Relaxed structures from a DFT study of Si at the coincidence interface of Ir(111) with β-Si3N4(0001)

They can include metastable forms and reference structures, such as a clean host or a free molecule. Learned potentials proposed many of the starting structures, and made any amorphous part.

A slab (Ir124N96Si73), relaxed in r2SCAN with the first 67 atoms held:
293
Lattice="13.5935 0 0 -6.7967 11.7723 0 0 0 34.08" pbc="T T F"
N 4.512 0.007 15.265
N 11.263 1.143 15.309
N 2.021 1.412 15.267
N 6.974 1.462 15.267
Si 5.238 1.579 15.294
N 4.63 4.959 15.343
N 0.153 5.286 15.309
N 8.916 5.365 15.309
N -2.256 8.92 15.267
N 1.944 9.202 15.343
N 6.962 9.406 15.343
Si -1.286 10.365 15.294
Si -4.009 11.622 15.294
Si -1.24 2.526 15.41
Si 9.57 3.73 15.41
Si -1.59 5.539 15.41
Si 5.612 6.444 15.424
Si 2.74 7.608 15.424
Si 5.184 9.514 15.424
N 11.308 3.931 15.517
N 4.512 7.856 15.495
Si 10.638 0.276 16.682
Si 7.883 1.437 16.733
Si 1.588 2.211 16.733
N 4.718 2.366 16.71
N 2.419 3.825 16.675
Si 4.221 4.007 16.731
Si 1.216 5.178 16.682
Si 8.479 6.34 16.682
N 6.784 6.451 16.665
N 2.16 6.59 16.665
N -4.545 8.058 16.675
Si -2.731 8.146 16.733
Si 7.99 9.528 16.731
Si 1.325 10.032 16.731
N -0.345 10.422 16.71
N 4.593 10.525 16.665
N -4.431 10.778 16.71
N 2.068 11.683 16.675
N -0.155 2.509 16.801
N 9.012 2.798 16.801
N -2.118 6.487 16.801
Ir 4.514 1.592 18.641
Ir 10.074 1.666 18.585
Ir 0.295 3.995 18.585
Ir 9.963 6.134 18.585
Ir -3.658 10.989 18.641
Ir -0.913 10.986 18.641
Ir -0.835 1.588 18.661
Ir 8.554 3.848 18.661
Ir 7.115 6.255 18.73
Ir -0.98 6.359 18.661
Ir 1.825 6.401 18.73
Ir 4.596 10.91 18.73
Ir 11.308 3.931 18.84
Ir 3.032 3.961 18.783
Ir 5.827 3.951 18.783
Ir 8.624 8.521 18.783
Ir 0.473 8.669 18.783
Ir 7.236 10.947 18.783
Ir 1.879 11.084 18.783
Ir 1.815 1.53 18.889
Ir 7.179 1.582 18.889
Ir 4.49 6.31 18.857
Ir 3.184 8.647 18.857
Ir 5.862 8.61 18.857
Ir -2.255 8.682 18.889
N 4.512 0.007 6.501
N 11.309 3.931 6.519
N 4.512 7.856 6.519
N 11.292 1.085 6.722
N 2.058 1.45 6.714
N 6.988 1.412 6.714
N 4.493 5.014 6.718
N 0.189 5.34 6.722
N 8.852 5.369 6.722
N -2.307 8.933 6.714
N 2.061 9.293 6.718
N 6.983 9.259 6.718
Si 2.811 0.054 6.942
Si 5.403 1.458 6.942
Si -1.474 10.283 6.942
Si 12.12 2.436 6.957
Si 9.609 3.977 6.958
Si -1.396 5.381 6.957
Si 5.325 6.362 6.957
Si 2.812 7.899 6.957
Si 5.399 9.306 6.957
N 9.045 0.006 8.084
Si 10.8 0.193 8.062
Si 8.006 1.433 8.055
Si 1.531 2.321 8.055
N 4.709 2.465 8.139
N 2.247 3.933 8.084
Si 4.002 4.121 8.058
Si 1.207 5.36 8.062
Si 8.326 6.241 8.062
N 9.041 7.854 8.084
Si -2.797 8.041 8.055
Si 8.002 9.281 8.058
Si 1.533 10.165 8.058
N -0.254 10.38 8.139
N -4.512 10.721 8.139
N -0.256 2.537 8.156
N 9.087 2.872 8.156
N -2.091 6.385 8.156
N 6.541 6.459 8.157
N 2.288 6.797 8.157
N 4.707 10.311 8.157
N 4.512 0.007 9.529
N 11.335 1.014 9.581
N 1.973 1.447 9.571
N 7.028 1.486 9.571
Si 5.262 1.638 9.603
Si -1.248 2.469 9.625
Si 9.524 3.765 9.625
N 11.309 3.931 9.559
N 4.535 4.943 9.579
N 0.229 5.413 9.581
N 8.769 5.367 9.581
Si -1.536 5.561 9.625
Si 5.549 6.394 9.624
Si 2.728 7.689 9.624
N 4.512 7.856 9.558
N -2.262 8.861 9.571
N 1.978 9.292 9.579
N 7.023 9.332 9.579
Si 5.26 9.484 9.624
Si -1.247 10.314 9.603
Si -4.072 11.614 9.603
N 9.046 0.005 11.026
Si 10.808 0.187 11.015
Si 8.009 1.441 11.005
Si 1.522 2.318 11.005
N -0.25 2.49 11.048
N 4.749 2.501 11.02
N 9.043 2.89 11.048
N 2.247 3.935 11.026
Si 4.01 4.12 11.016
Si 1.208 5.37 11.015
Si 8.316 6.237 11.015
N -2.053 6.414 11.048
N 6.547 6.411 11.047
N 2.244 6.816 11.047
N 9.04 7.854 11.026
Si -2.792 8.035 11.005
Si 7.998 9.288 11.016
Si 1.528 10.158 11.016
N -0.244 10.328 11.02
N 4.746 10.34 11.047
N -4.563 10.738 11.02
N 4.512 0.007 12.428
N 2 1.443 12.445
N 7.012 1.465 12.445
N -2.273 8.886 12.445
N 11.325 1.044 12.459
Si 5.238 1.629 12.451
Si -1.246 2.492 12.494
Si 9.543 3.751 12.494
N 11.309 3.931 12.508
N 4.529 4.974 12.465
N 0.208 5.39 12.459
N 8.8 5.361 12.459
Si -1.558 5.55 12.494
Si 5.557 6.423 12.495
Si 2.749 7.667 12.495
N 4.512 7.856 12.501
N 2.008 9.281 12.465
N 6.999 9.311 12.465
Si 5.23 9.477 12.495
Si -1.243 10.34 12.451
Si -4.052 11.598 12.451
Si 10.815 0.194 13.895
Si 8.011 1.446 13.879
Si 1.517 2.318 13.879
N -0.255 2.484 13.935
N 4.743 2.499 13.879
N 9.041 2.897 13.935
N 2.251 3.941 13.936
Si 4.031 4.121 13.905
Si 1.199 5.372 13.895
Si 8.319 6.228 13.895
N -2.047 6.413 13.935
N 6.559 6.425 13.922
N 2.25 6.797 13.922
N 9.033 7.855 13.936
Si -2.789 8.03 13.879
Si 7.987 9.306 13.905
Si 1.518 10.139 13.905
N -0.242 10.333 13.878
N 4.727 10.344 13.922
N -4.558 10.734 13.879
N 2.252 11.771 13.936
Ir 11.318 0.817 20.842
Ir 0.404 5.486 20.841
Ir 8.614 5.474 20.842
Ir 3.2 0.763 20.949
Ir 0.425 0.787 20.995
Ir 5.831 0.762 20.952
Ir 8.603 0.816 21.023
Ir -0.926 3.135 21.002
Ir 1.765 3.136 21.021
Ir 4.487 3.135 20.956
Ir 9.952 3.149 21.012
Ir 7.237 3.152 20.993
Ir -2.275 5.497 21.002
Ir 3.114 5.491 20.971
Ir 5.868 5.466 20.983
Ir -3.621 7.822 21.024
Ir -0.918 7.834 20.994
Ir 4.513 7.849 21.017
Ir 7.255 7.813 20.969
Ir 1.775 7.869 20.981
Ir -4.98 10.183 20.952
Ir 0.442 10.228 20.964
Ir 3.171 10.243 20.971
Ir 5.901 10.215 20.99
Ir -2.287 10.256 20.951
Ir 7.234 0.01 23.182
Ir 0.426 2.348 23.205
Ir 11.309 2.348 23.191
Ir 3.152 2.352 23.178
Ir 5.873 2.361 23.199
Ir 8.593 2.368 23.207
Ir -0.916 4.708 23.184
Ir 1.797 4.72 23.188
Ir 4.502 4.706 23.186
Ir 7.226 4.722 23.195
Ir 9.948 4.709 23.169
Ir -2.269 7.057 23.205
Ir 0.45 7.069 23.194
Ir 3.146 7.074 23.192
Ir 5.874 7.054 23.191
Ir 8.585 7.059 23.191
Ir -3.635 9.415 23.18
Ir -0.906 9.426 23.177
Ir 1.801 9.432 23.189
Ir 4.527 9.423 23.197
Ir 7.235 9.418 23.164
Ir -5.002 11.765 23.196
Ir -2.281 11.769 23.217
Ir 3.162 11.77 23.192
Ir 5.871 11.763 23.198
Ir 1.797 1.565 25.412
Ir 4.51 1.566 25.389
Ir 7.234 1.575 25.413
Ir 9.957 1.581 25.398
Ir 12.67 1.568 25.402
Ir 0.431 3.927 25.389
Ir 3.147 3.924 25.394
Ir 5.877 3.928 25.399
Ir 8.598 3.931 25.4
Ir 11.31 3.925 25.402
Ir -0.919 6.28 25.407
Ir 1.791 6.28 25.401
Ir 4.516 6.281 25.399
Ir 7.242 6.277 25.409
Ir 9.959 6.282 25.4
Ir -2.286 8.626 25.42
Ir 0.434 8.637 25.397
Ir 3.158 8.637 25.399
Ir 5.882 8.635 25.397
Ir 8.611 8.619 25.402
Ir -3.633 10.979 25.399
Ir -0.919 10.99 25.387
Ir 1.799 10.996 25.399
Ir 4.521 10.993 25.408
Ir 7.235 10.981 25.399
Si -3.635 7.858 27.501
Ir 0.437 0.783 27.579
Ir 3.161 0.779 27.578
Ir 5.877 0.783 27.575
Ir 8.599 0.787 27.575
Ir 11.305 0.779 27.575
Ir -0.923 3.143 27.575
Ir 1.798 3.138 27.568
Ir 4.512 3.145 27.555
Ir 7.231 3.141 27.578
Ir 9.958 3.153 27.574
Ir -2.266 5.49 27.577
Ir 0.444 5.493 27.58
Ir 3.155 5.491 27.565
Ir 5.879 5.49 27.58
Ir 8.59 5.505 27.577
Ir -0.914 7.84 27.582
Ir 1.797 7.848 27.574
Ir 4.513 7.848 27.575
Ir 7.224 7.838 27.57
Ir -4.992 10.201 27.561
Ir -2.285 10.21 27.58
Ir 0.436 10.195 27.558
Ir 3.16 10.208 27.569
Ir 5.887 10.201 27.573

A slab (Ir125N96Si73), relaxed in r2SCAN with the first 67 atoms held:
294
Lattice="13.5935 0 0 -6.7967 11.7723 0 0 0 34.08" pbc="T T F"
N 4.512 0.007 15.265
N 11.263 1.143 15.309
N 2.021 1.412 15.267
N 6.974 1.462 15.267
Si 5.238 1.579 15.294
N 4.63 4.959 15.343
N 0.153 5.286 15.309
N 8.916 5.365 15.309
N -2.256 8.92 15.267
N 1.944 9.202 15.343
N 6.962 9.406 15.343
Si -1.286 10.365 15.294
Si -4.009 11.622 15.294
Si -1.24 2.526 15.41
Si 9.57 3.73 15.41
Si -1.59 5.539 15.41
Si 5.612 6.444 15.424
Si 2.74 7.608 15.424
Si 5.184 9.514 15.424
N 11.308 3.931 15.517
N 4.512 7.856 15.495
Si 10.638 0.276 16.682
Si 7.883 1.437 16.733
Si 1.588 2.211 16.733
N 4.718 2.366 16.71
N 2.419 3.825 16.675
Si 4.221 4.007 16.731
Si 1.216 5.178 16.682
Si 8.479 6.34 16.682
N 6.784 6.451 16.665
N 2.16 6.59 16.665
N -4.545 8.058 16.675
Si -2.731 8.146 16.733
Si 7.99 9.528 16.731
Si 1.325 10.032 16.731
N -0.345 10.422 16.71
N 4.593 10.525 16.665
N -4.431 10.778 16.71
N 2.068 11.683 16.675
N -0.155 2.509 16.801
N 9.012 2.798 16.801
N -2.118 6.487 16.801
Ir 4.514 1.592 18.641
Ir 10.074 1.666 18.585
Ir 0.295 3.995 18.585
Ir 9.963 6.134 18.585
Ir -3.658 10.989 18.641
Ir -0.913 10.986 18.641
Ir -0.835 1.588 18.661
Ir 8.554 3.848 18.661
Ir 7.115 6.255 18.73
Ir -0.98 6.359 18.661
Ir 1.825 6.401 18.73
Ir 4.596 10.91 18.73
Ir 11.308 3.931 18.84
Ir 3.032 3.961 18.783
Ir 5.827 3.951 18.783
Ir 8.624 8.521 18.783
Ir 0.473 8.669 18.783
Ir 7.236 10.947 18.783
Ir 1.879 11.084 18.783
Ir 1.815 1.53 18.889
Ir 7.179 1.582 18.889
Ir 4.49 6.31 18.857
Ir 3.184 8.647 18.857
Ir 5.862 8.61 18.857
Ir -2.255 8.682 18.889
N 4.512 0.007 6.502
N 11.309 3.931 6.52
N 4.512 7.855 6.52
N 11.292 1.085 6.722
N 2.057 1.449 6.714
N 6.988 1.411 6.714
N 4.492 5.014 6.718
N 0.189 5.34 6.722
N 8.852 5.369 6.722
N -2.307 8.933 6.714
N 2.061 9.293 6.718
N 6.983 9.259 6.718
Si 2.811 0.053 6.942
Si 5.403 1.457 6.942
Si -1.474 10.283 6.942
Si 12.12 2.436 6.958
Si 9.609 3.977 6.958
Si -1.396 5.381 6.958
Si 5.325 6.362 6.957
Si 2.812 7.898 6.957
Si 5.399 9.306 6.957
N 9.045 0.006 8.085
Si 10.8 0.193 8.063
Si 8.006 1.433 8.056
Si 1.53 2.321 8.056
N 4.709 2.465 8.14
N 2.246 3.933 8.085
Si 4.002 4.121 8.058
Si 1.207 5.36 8.063
Si 8.326 6.241 8.063
N 9.041 7.854 8.085
Si -2.797 8.041 8.056
Si 8.001 9.281 8.058
Si 1.533 10.165 8.058
N -0.254 10.38 8.14
N -4.512 10.721 8.14
N -0.256 2.537 8.157
N 9.087 2.872 8.157
N -2.091 6.385 8.157
N 6.541 6.459 8.158
N 2.288 6.797 8.158
N 4.707 10.31 8.158
N 4.512 0.007 9.529
N 11.335 1.014 9.582
N 1.973 1.447 9.571
N 7.028 1.486 9.572
Si 5.262 1.638 9.603
Si -1.248 2.469 9.625
Si 9.524 3.765 9.625
N 11.309 3.931 9.56
N 4.535 4.943 9.579
N 0.229 5.412 9.582
N 8.769 5.367 9.582
Si -1.536 5.561 9.625
Si 5.549 6.394 9.625
Si 2.728 7.689 9.625
N 4.512 7.855 9.559
N -2.262 8.861 9.571
N 1.978 9.292 9.579
N 7.023 9.331 9.579
Si 5.26 9.484 9.625
Si -1.247 10.314 9.603
Si -4.072 11.614 9.603
N 9.046 0.005 11.026
Si 10.809 0.187 11.016
Si 8.009 1.441 11.006
Si 1.522 2.318 11.006
N -0.25 2.49 11.048
N 4.749 2.501 11.02
N 9.043 2.89 11.048
N 2.247 3.935 11.026
Si 4.01 4.12 11.016
Si 1.208 5.37 11.016
Si 8.316 6.237 11.016
N -2.053 6.414 11.048
N 6.546 6.411 11.047
N 2.244 6.816 11.047
N 9.04 7.854 11.026
Si -2.792 8.035 11.006
Si 7.998 9.288 11.016
Si 1.528 10.158 11.016
N -0.244 10.328 11.02
N 4.746 10.34 11.047
N -4.563 10.738 11.02
N 4.512 0.007 12.428
N 2 1.443 12.445
N 7.012 1.465 12.445
N -2.273 8.886 12.445
N 11.325 1.044 12.459
Si 5.239 1.629 12.451
Si -1.246 2.492 12.494
Si 9.543 3.751 12.494
N 11.309 3.931 12.508
N 4.529 4.974 12.465
N 0.208 5.39 12.459
N 8.8 5.361 12.459
Si -1.558 5.55 12.494
Si 5.557 6.423 12.495
Si 2.749 7.667 12.495
N 4.512 7.855 12.501
N 2.008 9.281 12.465
N 6.999 9.311 12.465
Si 5.23 9.476 12.495
Si -1.243 10.34 12.451
Si -4.052 11.598 12.451
Si 10.815 0.194 13.895
Si 8.011 1.446 13.879
Si 1.517 2.318 13.879
N -0.255 2.484 13.935
N 4.743 2.499 13.879
N 9.041 2.897 13.935
N 2.251 3.941 13.936
Si 4.031 4.121 13.905
Si 1.199 5.372 13.895
Si 8.319 6.228 13.895
N -2.047 6.413 13.935
N 6.559 6.425 13.922
N 2.25 6.797 13.922
N 9.033 7.855 13.936
Si -2.789 8.03 13.879
Si 7.987 9.306 13.905
Si 1.518 10.139 13.905
N -0.242 10.333 13.879
N 4.727 10.344 13.922
N -4.558 10.734 13.879
N 2.252 11.771 13.937
Ir 11.319 0.819 20.843
Ir 0.403 5.489 20.844
Ir 8.612 5.48 20.846
Ir 0.426 0.786 21
Ir 3.196 0.765 20.954
Ir 5.827 0.762 20.952
Ir 8.603 0.817 21.019
Ir -0.928 3.137 21.003
Ir 1.761 3.138 21.018
Ir 4.482 3.137 20.955
Ir 9.949 3.148 21.007
Ir 7.234 3.152 20.998
Ir -2.278 5.498 21
Ir 3.112 5.495 20.97
Ir 5.865 5.468 20.981
Ir -3.623 7.828 21.02
Ir -0.919 7.841 20.997
Ir 7.249 7.82 20.97
Ir 1.771 7.872 20.981
Ir 4.511 7.853 21.019
Ir -4.984 10.189 20.957
Ir 0.443 10.233 20.954
Ir 3.172 10.244 20.971
Ir 5.9 10.217 20.984
Ir -2.287 10.259 20.951
Ir 1.79 0 23.212
Ir 4.51 0.002 23.219
Ir 7.228 0.01 23.177
Ir 9.955 -0.001 23.188
Ir 0.424 2.353 23.203
Ir 3.148 2.357 23.18
Ir 5.875 2.367 23.188
Ir 8.59 2.372 23.204
Ir 11.297 2.355 23.18
Ir -0.918 4.708 23.183
Ir 1.793 4.721 23.187
Ir 4.498 4.707 23.186
Ir 7.219 4.725 23.196
Ir 9.95 4.722 23.185
Ir -2.274 7.062 23.203
Ir 0.449 7.071 23.196
Ir 3.141 7.077 23.192
Ir 5.869 7.055 23.192
Ir 8.581 7.053 23.18
Ir -3.638 9.421 23.179
Ir -0.922 9.422 23.195
Ir 1.794 9.437 23.185
Ir 4.527 9.428 23.192
Ir 7.241 9.415 23.186
Ir 5.865 11.764 23.197
Ir 1.791 1.561 25.431
Ir 4.513 1.578 25.366
Ir 7.225 1.579 25.412
Ir 9.952 1.581 25.39
Ir 12.659 1.577 25.38
Ir 0.428 3.924 25.393
Ir 3.141 3.922 25.398
Ir 5.869 3.929 25.4
Ir 8.588 3.934 25.398
Ir 11.308 3.928 25.403
Ir -0.923 6.281 25.398
Ir 1.787 6.282 25.4
Ir 4.51 6.284 25.398
Ir 7.235 6.283 25.403
Ir 9.951 6.281 25.392
Ir -2.286 8.645 25.416
Ir 0.434 8.639 25.396
Ir 3.154 8.641 25.396
Ir 5.879 8.643 25.404
Ir 8.597 8.618 25.368
Ir -3.649 10.995 25.414
Ir -0.931 11.003 25.392
Ir 1.796 11.003 25.39
Ir 4.519 11.002 25.405
Ir 7.237 10.996 25.419
Ir 5.87 0.79 27.572
Ir 8.589 0.795 27.569
Ir 11.304 0.79 27.57
Ir -0.93 3.145 27.571
Ir 4.513 3.144 27.555
Ir 7.231 3.147 27.576
Ir 9.949 3.149 27.574
Ir 1.787 3.178 27.576
Ir -2.285 5.493 27.573
Ir 0.435 5.501 27.572
Ir 3.151 5.503 27.565
Ir 5.87 5.495 27.571
Ir 8.59 5.499 27.572
Ir 4.51 7.85 27.573
Ir 7.234 7.85 27.561
Ir -3.641 7.852 27.567
Ir -0.925 7.852 27.576
Ir 1.789 7.853 27.57
Ir -5.009 10.175 27.642
Ir -2.252 10.193 27.584
Ir 0.442 10.207 27.556
Ir 3.149 10.21 27.565
Ir 5.84 10.192 27.581
Ir 0.406 0.805 27.67
Ir 3.186 0.804 27.664
Si -4.998 11.765 29.392

A slab (Ir125N96Si73), relaxed in r2SCAN with the first 67 atoms held:
294
Lattice="13.5935 0 0 -6.7967 11.7723 0 0 0 34.08" pbc="T T F"
N 4.512 0.007 15.265
N 11.263 1.143 15.309
N 2.021 1.412 15.267
N 6.974 1.462 15.267
Si 5.238 1.579 15.294
N 4.63 4.959 15.343
N 0.153 5.286 15.309
N 8.916 5.365 15.309
N -2.256 8.92 15.267
N 1.944 9.202 15.343
N 6.962 9.406 15.343
Si -1.286 10.365 15.294
Si -4.009 11.622 15.294
Si -1.24 2.526 15.41
Si 9.57 3.73 15.41
Si -1.59 5.539 15.41
Si 5.612 6.444 15.424
Si 2.74 7.608 15.424
Si 5.184 9.514 15.424
N 11.308 3.931 15.517
N 4.512 7.856 15.495
Si 10.638 0.276 16.682
Si 7.883 1.437 16.733
Si 1.588 2.211 16.733
N 4.718 2.366 16.71
N 2.419 3.825 16.675
Si 4.221 4.007 16.731
Si 1.216 5.178 16.682
Si 8.479 6.34 16.682
N 6.784 6.451 16.665
N 2.16 6.59 16.665
N -4.545 8.058 16.675
Si -2.731 8.146 16.733
Si 7.99 9.528 16.731
Si 1.325 10.032 16.731
N -0.345 10.422 16.71
N 4.593 10.525 16.665
N -4.431 10.778 16.71
N 2.068 11.683 16.675
N -0.155 2.509 16.801
N 9.012 2.798 16.801
N -2.118 6.487 16.801
Ir 4.514 1.592 18.641
Ir 10.074 1.666 18.585
Ir 0.295 3.995 18.585
Ir 9.963 6.134 18.585
Ir -3.658 10.989 18.641
Ir -0.913 10.986 18.641
Ir -0.835 1.588 18.661
Ir 8.554 3.848 18.661
Ir 7.115 6.255 18.73
Ir -0.98 6.359 18.661
Ir 1.825 6.401 18.73
Ir 4.596 10.91 18.73
Ir 11.308 3.931 18.84
Ir 3.032 3.961 18.783
Ir 5.827 3.951 18.783
Ir 8.624 8.521 18.783
Ir 0.473 8.669 18.783
Ir 7.236 10.947 18.783
Ir 1.879 11.084 18.783
Ir 1.815 1.53 18.889
Ir 7.179 1.582 18.889
Ir 4.49 6.31 18.857
Ir 3.184 8.647 18.857
Ir 5.862 8.61 18.857
Ir -2.255 8.682 18.889
Si -1.363 8.094 5.609
N -2.263 4.039 6.502
N 4.515 7.849 6.519
N -2.27 11.714 6.49
N 11.295 1.18 6.749
N 2.087 1.422 6.734
N 6.983 1.368 6.705
N 4.489 5.002 6.701
N 0.205 5.416 6.743
N 8.829 5.389 6.713
N 2.07 9.277 6.723
N 6.98 9.262 6.718
Si -1.257 10.237 6.7
Si -1.406 5.628 6.776
Si 5.395 1.407 6.934
Si 9.639 4.021 6.946
N -2.282 8.845 6.853
Si 2.847 0.028 6.962
Si 12.12 2.545 6.966
Si 5.316 6.35 6.95
Si 2.82 7.882 6.97
Si 5.394 9.303 6.959
Si 8.015 1.439 8.037
Si 4.008 4.107 8.045
N 9.058 0.013 8.072
Si 10.811 0.229 8.055
Si 1.538 2.313 8.057
N 4.718 2.45 8.121
N 9.084 2.895 8.132
N 2.255 3.924 8.079
Si 1.211 5.352 8.074
Si 8.288 6.219 8.068
N 8.984 7.844 8.117
Si 7.973 9.29 8.074
Si 1.548 10.165 8.06
N -0.244 10.325 8.112
N 4.711 10.328 8.147
N -4.488 10.686 8.146
N -0.239 2.569 8.16
N -2.107 6.411 8.186
N 6.519 6.451 8.159
N 2.304 6.788 8.175
Si -2.891 7.988 8.221
N 4.518 0.012 9.515
N 11.342 1.019 9.585
N 1.972 1.437 9.574
N 7.036 1.487 9.559
Si 5.27 1.639 9.592
Si -1.241 2.474 9.621
Si 9.522 3.76 9.615
N 11.304 3.925 9.556
N 4.536 4.936 9.571
N 0.23 5.406 9.585
N 8.758 5.362 9.582
Si -1.534 5.548 9.605
Si 5.538 6.393 9.627
Si 2.731 7.69 9.632
N 4.512 7.863 9.561
N -2.295 8.882 9.606
N 1.991 9.296 9.581
N 7.012 9.345 9.588
Si 5.249 9.496 9.625
Si -1.244 10.321 9.561
Si -4.062 11.608 9.606
N 9.045 0.006 11.022
Si 10.807 0.191 11.015
Si 8.009 1.442 10.999
Si 1.522 2.315 11.005
N -0.249 2.49 11.05
N 4.753 2.5 11.012
N 9.042 2.889 11.043
N 2.247 3.932 11.024
Si 4.01 4.117 11.01
Si 1.207 5.368 11.017
Si 8.31 6.233 11.017
N -2.05 6.41 11.044
N 6.542 6.412 11.045
N 9.038 7.851 11.033
Si -2.79 8.029 11.04
Si 7.996 9.291 11.022
Si 1.525 10.16 11.012
N -0.25 10.325 10.999
N 4.741 10.344 11.05
N -4.559 10.736 11.023
N 2.243 6.815 11.051
N 4.512 0.008 12.423
N 2.001 1.442 12.446
N 7.012 1.464 12.44
Si 5.239 1.629 12.446
Si -1.24 10.342 12.441
N 11.324 1.045 12.46
Si -1.246 2.492 12.493
Si 9.543 3.749 12.49
N 11.308 3.93 12.507
N 4.529 4.973 12.461
N 0.209 5.388 12.461
N 8.797 5.359 12.458
Si -1.557 5.548 12.491
Si 5.554 6.423 12.495
Si 2.746 7.668 12.497
N 4.51 7.857 12.502
N -2.269 8.886 12.459
N 2.004 9.282 12.463
N 6.997 9.312 12.467
Si 5.227 9.478 12.496
Si -4.051 11.598 12.453
N 9.048 -0.001 13.935
Si 10.814 0.195 13.895
Si 8.01 1.446 13.876
Si 1.516 2.318 13.879
N -0.255 2.484 13.935
N 4.744 2.498 13.876
N 9.04 2.897 13.934
N 2.252 3.94 13.936
Si 4.032 4.12 13.903
Si 1.199 5.372 13.896
Si 8.318 6.226 13.895
N -2.047 6.41 13.935
N 6.558 6.425 13.921
N 2.249 6.798 13.923
N 9.033 7.854 13.937
Si -2.788 8.027 13.887
Si 7.987 9.306 13.907
Si 1.516 10.14 13.904
N -0.243 10.336 13.874
N 4.726 10.344 13.922
N -4.557 10.733 13.879
Ir 11.317 0.819 20.843
Ir 0.403 5.487 20.844
Ir 8.613 5.475 20.844
Ir 0.423 0.786 20.996
Ir 3.198 0.764 20.951
Ir 5.829 0.762 20.952
Ir 8.603 0.817 21.021
Ir -0.93 3.137 21.003
Ir 1.762 3.138 21.019
Ir 4.486 3.136 20.956
Ir 9.948 3.147 21.004
Ir 7.238 3.154 20.995
Ir -2.279 5.496 21.003
Ir 3.113 5.493 20.971
Ir 5.866 5.467 20.984
Ir -3.623 7.824 21.019
Ir -0.919 7.839 20.997
Ir 7.252 7.817 20.97
Ir 1.772 7.87 20.983
Ir 4.512 7.851 21.019
Ir -4.984 10.185 20.953
Ir 0.444 10.232 20.955
Ir 3.171 10.242 20.972
Ir 5.899 10.216 20.985
Ir -2.286 10.257 20.953
Ir 1.791 -0.001 23.196
Ir 4.513 0.003 23.216
Ir 7.231 0.009 23.178
Ir 0.423 2.35 23.202
Ir 3.149 2.353 23.179
Ir 5.87 2.362 23.196
Ir 8.591 2.371 23.204
Ir 11.304 2.352 23.187
Ir -0.917 4.709 23.184
Ir 1.794 4.721 23.189
Ir 4.5 4.707 23.186
Ir 7.221 4.723 23.196
Ir 9.948 4.719 23.185
Ir -2.272 7.059 23.203
Ir 0.449 7.069 23.196
Ir 3.143 7.075 23.193
Ir 5.87 7.053 23.192
Ir 8.583 7.061 23.189
Ir -3.638 9.418 23.178
Ir -0.92 9.42 23.196
Ir 1.796 9.435 23.186
Ir 4.526 9.425 23.194
Ir 7.243 9.413 23.186
Ir 3.159 11.771 23.189
Ir 5.868 11.762 23.195
Ir 1.792 1.569 25.412
Ir 4.506 1.571 25.39
Ir 7.228 1.578 25.412
Ir 9.953 1.58 25.392
Ir 12.666 1.571 25.402
Ir 0.428 3.928 25.391
Ir 3.143 3.926 25.394
Ir 5.872 3.93 25.4
Ir 8.59 3.932 25.403
Ir 11.309 3.928 25.403
Ir -0.92 6.28 25.403
Ir 1.789 6.281 25.404
Ir 4.511 6.282 25.402
Ir 7.236 6.278 25.404
Ir 9.953 6.277 25.393
Ir -2.279 8.637 25.412
Ir 0.436 8.636 25.4
Ir 3.154 8.639 25.401
Ir 5.875 8.635 25.402
Ir 8.598 8.629 25.394
Ir -3.638 10.987 25.39
Ir -0.923 10.998 25.39
Ir 1.798 11.001 25.395
Ir 4.514 10.997 25.404
Ir 7.23 10.99 25.4
Ir 0.437 0.784 27.581
Ir 3.157 0.786 27.575
Ir 5.87 0.786 27.576
Ir 8.591 0.794 27.574
Ir 11.305 0.786 27.574
Ir -0.928 3.145 27.576
Ir 1.788 3.138 27.572
Ir 4.514 3.145 27.559
Ir 7.229 3.143 27.579
Ir 9.954 3.145 27.577
Ir -2.283 5.491 27.576
Ir 0.439 5.494 27.575
Ir 3.15 5.498 27.569
Ir 5.872 5.493 27.576
Ir 8.592 5.501 27.575
Ir -3.637 7.849 27.573
Ir 7.232 7.847 27.568
Ir -0.925 7.854 27.578
Ir 1.791 7.851 27.575
Ir 4.513 7.852 27.576
Ir -5.006 10.205 27.56
Ir -2.284 10.209 27.577
Ir 0.438 10.204 27.559
Ir 3.156 10.208 27.568
Ir 5.877 10.209 27.575
